Relaxed structures: In0.1875Ga0.8125P/AlAs0.375P0.625 on AlAs0.3125P0.6875(001)

Each layer is strained to the substrate's lattice, and an alloy is one quasirandom cell.

Bulk In0.1875Ga0.8125P, strained in its (001) plane (In0.1875Ga0.8125P), relaxed in r2SCAN+rVV10:
{"group": "Pmm2", "cell": {"a": 7.816, "b": 7.816, "c": 11.033}, "sites": [["Ga", "1a", 0, 0, 0.0615], ["Ga", "1c", 0.5, 0, 0.0626], ["Ga", "1c", 0.5, 0, 0.563], ["Ga", "1d", 0.5, 0.5, 0.0631], ["Ga", "1d", 0.5, 0.5, 0.5636], ["Ga", "4i", 0.2564, 0.2479, 0.8151], ["Ga", "4i", 0.2566, 0.2477, 0.31], ["In", "1a", 0, 0, 0.5624], ["In", "1b", 0, 0.5, 0.0626], ["In", "1b", 0, 0.5, 0.5624], ["P", "2e", 0.252, 0, 0.1849], ["P", "2e", 0.2635, 0, 0.693], ["P", "2f", 0.2617, 0.5, 0.6953], ["P", "2f", 0.2638, 0.5, 0.1927], ["P", "2g", 0, 0.2384, 0.9301], ["P", "2g", 0, 0.2499, 0.4214], ["P", "2h", 0.5, 0.2483, 0.4398], ["P", "2h", 0.5, 0.2501, 0.9421]]}

Bulk AlAs0.375P0.625, strained in its (001) plane (AlAs0.375P0.625), relaxed in r2SCAN+rVV10:
{"group": "Pm", "cell": {"a": 7.816, "b": 7.816, "c": 11.091, "beta": 90.0}, "sites": [["Al", "1a", 0.2438, 0, 0.8103], ["Al", "1a", 0.2498, 0, 0.3127], ["Al", "1a", 0.7504, 0, 0.3061], ["Al", "1a", 0.7561, 0, 0.8086], ["Al", "1b", 0.244, 0.5, 0.3168], ["Al", "1b", 0.2496, 0.5, 0.8143], ["Al", "1b", 0.7504, 0.5, 0.8127], ["Al", "1b", 0.7561, 0.5, 0.3102], ["Al", "2c", 0.5007, 0.2503, 0.5701], ["Al", "2c", 0.5056, 0.2561, 0.0611], ["Al", "2c", 0.9945, 0.2504, 0.0571], ["Al", "2c", 0.9992, 0.256, 0.566], ["As", "1a", 0.5016, 0, 0.9352], ["As", "1a", 0.5024, 0, 0.4398], ["As", "1a", 0.9977, 0, 0.4399], ["As", "1b", 0.5023, 0.5, 0.4396], ["As", "2c", 0.2481, 0.252, 0.185], ["P", "1a", 0.9983, 0, 0.9354], ["P", "1b", 0.5017, 0.5, 0.9351], ["P", "1b", 0.9978, 0.5, 0.4398], ["P", "1b", 0.9983, 0.5, 0.9353], ["P", "2c", 0.248, 0.2519, 0.6898], ["P", "2c", 0.7519, 0.2519, 0.6897], ["P", "2c", 0.752, 0.2519, 0.1853]]}

A superlattice of the two layers (24 Al, 11 As, 20 Ga, 4 In and 37 P atoms), relaxed in r2SCAN:
96
Lattice="7.8164 0 0 0 7.8164 0 0 0 33.1882" pbc="T T T"
Ga 3.92 3.912 0.709
Ga 7.804 3.941 0.728
Ga 3.921 7.813 0.715
In 7.807 7.782 0.723
P 1.976 3.916 2.06
P 5.84 3.916 2.082
P 2.066 7.812 2.14
P 5.752 7.813 2.162
Ga 2.003 1.972 3.436
Ga 2.012 5.847 3.448
Ga 5.815 1.973 3.45
Ga 5.805 5.847 3.461
P 0.004 1.956 4.677
P 0.003 5.863 4.678
P 3.906 1.968 4.872
P 3.906 5.851 4.887
In 0.001 0.001 6.235
Ga 3.907 0.004 6.243
In 0.001 3.91 6.235
Ga 3.907 3.906 6.234
P 2.05 0.002 7.696
P 5.766 0.002 7.697
P 2.064 3.908 7.672
P 5.752 3.908 7.673
Ga 2.01 1.971 9.016
Ga 5.805 1.971 9.021
Ga 2.01 5.847 9.014
Ga 5.805 5.847 9.02
P 0.003 2.045 10.269
P 0.003 5.772 10.27
P 3.904 1.953 10.434
P 3.904 5.864 10.434
In 0.006 0.002 11.723
Ga 0.005 3.907 11.71
Ga 3.902 0.001 11.78
Ga 3.903 3.909 11.769
P 1.944 3.907 13.105
P 5.873 3.908 13.081
P 2.036 0.002 13.199
P 5.781 0.001 13.174
Ga 1.97 1.976 14.497
Ga 5.846 1.976 14.461
Ga 1.966 5.841 14.488
Ga 5.851 5.841 14.457
P 7.799 1.959 15.807
P 3.926 5.839 15.833
P 7.8 5.859 15.805
P 3.927 1.977 15.85
Al 7.772 0 17.144
Al 3.954 3.918 17.199
Al 7.771 3.909 17.152
Al 3.955 7.807 17.159
As 1.948 7.808 18.545
As 1.94 3.917 18.561
P 5.878 3.917 18.571
P 5.871 7.808 18.554
Al 5.868 1.951 19.903
Al 5.902 5.866 19.936
Al 1.951 1.951 19.973
Al 1.913 5.866 20.005
As 3.926 1.954 21.378
As 7.8 1.952 21.381
As 3.924 5.863 21.373
P 7.799 5.864 21.363
Al 3.913 3.912 22.818
Al 7.81 3.958 22.769
Al 3.913 7.814 22.817
Al 7.811 7.766 22.768
P 1.938 3.923 24.144
P 5.878 3.923 24.143
P 1.937 7.801 24.139
P 5.879 7.801 24.138
Al 1.904 1.951 25.475
Al 5.91 1.95 25.458
Al 1.949 5.865 25.519
Al 5.868 5.866 25.503
As 3.919 1.942 26.856
P 7.803 1.95 26.866
P 3.92 5.873 26.852
P 7.804 5.864 26.865
Al 7.775 3.909 28.21
Al 3.952 3.956 28.225
Al 7.774 7.813 28.221
Al 3.95 7.766 28.269
As 1.957 3.923 29.605
P 5.862 3.922 29.607
As 1.936 7.796 29.649
P 5.88 7.797 29.646
Al 1.966 1.97 31.037
Al 5.851 1.969 30.958
Al 5.904 5.84 31.012
Al 1.91 5.838 31.091
As 7.795 2.048 32.4
P 7.795 5.763 32.422
As 3.929 1.952 32.457
As 3.927 5.863 32.454
